Relaxed point defects in Zr8In4CN3 (P-3m1)

Each is one defect in a periodic cell, named by the atoms that it adds and removes. Nearby atoms may have rearranged, and its site needn't be the most stable one. Unless it was free, the lattice is the bulk crystal's, which may come from another functional.

One N vacancy (C7In28N20Zr56), relaxed in r2SCAN:
111
Lattice="-8.2891 -2.8714 0 6.6313 -5.7428 0 0 0 29.7682" pbc="T T T"
C -3.316 -5.743 0.001
C 0 -5.743 -0.001
C 3.316 -5.743 -0.001
C -4.974 -2.871 0.001
C -1.658 -2.871 0.001
C 1.658 -2.871 -0.001
C 0 0 0
Zr -1.658 -6.7 1.252
Zr 1.658 -6.7 1.252
Zr -6.631 -3.829 1.252
Zr -3.316 -3.829 1.253
Zr 0 -3.829 1.252
Zr 3.315 -3.828 1.252
Zr -1.658 -0.957 1.252
In -0.001 -7.658 3.768
In -4.975 -4.786 3.769
In -1.657 -4.786 3.769
In 1.658 -4.786 3.768
In 4.974 -4.786 3.768
In -3.315 -1.913 3.769
In 0 -1.913 3.768
Zr -1.657 -6.7 6.247
Zr 1.656 -6.699 6.246
Zr -6.631 -3.829 6.247
Zr -3.316 -3.829 6.244
Zr 0.002 -3.827 6.246
Zr 3.316 -3.831 6.246
Zr -1.658 -0.957 6.247
N -3.314 -5.742 7.472
N 0 -5.739 7.474
N 3.312 -5.745 7.474
N -4.973 -2.873 7.472
N -1.659 -2.871 7.472
N 1.661 -2.873 7.474
N 0 0 7.478
Zr 0.003 -7.656 8.713
Zr -4.971 -4.788 8.708
Zr -1.657 -4.783 8.708
Zr 1.658 -4.786 8.72
Zr 4.971 -4.784 8.713
Zr -3.319 -1.915 8.708
Zr 0 -1.917 8.713
In -1.659 -6.713 11.174
In 1.658 -6.708 11.185
In -6.642 -3.821 11.174
In -3.316 -3.829 11.186
In -0.007 -3.825 11.185
In 3.322 -3.824 11.185
In -1.646 -0.951 11.174
Zr 1.658 -4.786 13.649
Zr 0.042 -7.631 13.652
Zr -5.001 -4.771 13.661
Zr -1.657 -4.817 13.661
Zr 4.93 -4.762 13.652
Zr 0.001 -1.964 13.652
Zr -3.289 -1.898 13.661
N -3.335 -5.714 14.872
N 0.016 -5.712 14.896
N 3.281 -5.745 14.896
N -4.939 -2.869 14.872
N -1.673 -2.903 14.872
N 1.677 -2.901 14.896
Zr -1.659 -6.651 16.117
Zr 1.631 -6.716 16.107
Zr -6.588 -3.852 16.117
Zr -3.316 -3.829 16.119
Zr -0.001 -3.798 16.107
Zr 3.343 -3.843 16.107
Zr -1.7 -0.983 16.117
In -0.012 -7.663 18.594
In -4.98 -4.79 18.583
In -1.651 -4.789 18.583
In 1.658 -4.786 18.582
In 4.984 -4.793 18.594
In -3.316 -1.906 18.583
In 0.001 -1.901 18.594
Zr -3.316 -3.829 21.049
Zr -1.657 -6.697 21.055
Zr 1.661 -6.699 21.06
Zr -6.629 -3.83 21.055
Zr -0.001 -3.832 21.06
Zr 3.313 -3.826 21.06
Zr -1.66 -0.958 21.055
N -3.319 -5.741 22.294
N 0.001 -5.743 22.296
N 3.316 -5.741 22.296
N -4.97 -2.869 22.294
N -1.658 -2.875 22.294
N 1.657 -2.872 22.296
N 0 0 22.291
Zr 0 -7.657 23.521
Zr -4.974 -4.784 23.522
Zr -1.659 -4.787 23.522
Zr 1.658 -4.786 23.524
Zr 4.974 -4.785 23.521
Zr -3.313 -1.915 23.522
Zr 0 -1.914 23.521
In -1.657 -6.701 26
In 1.658 -6.701 26
In -6.632 -3.828 26
In -3.316 -3.829 26
In -0.001 -3.828 26
In 3.317 -3.828 26
In -1.657 -0.956 26
Zr 0 -7.657 28.516
Zr -4.973 -4.786 28.516
Zr -1.658 -4.785 28.516
Zr 1.658 -4.786 28.515
Zr 4.974 -4.785 28.516
Zr -3.316 -1.915 28.516
Zr 0 -1.914 28.516
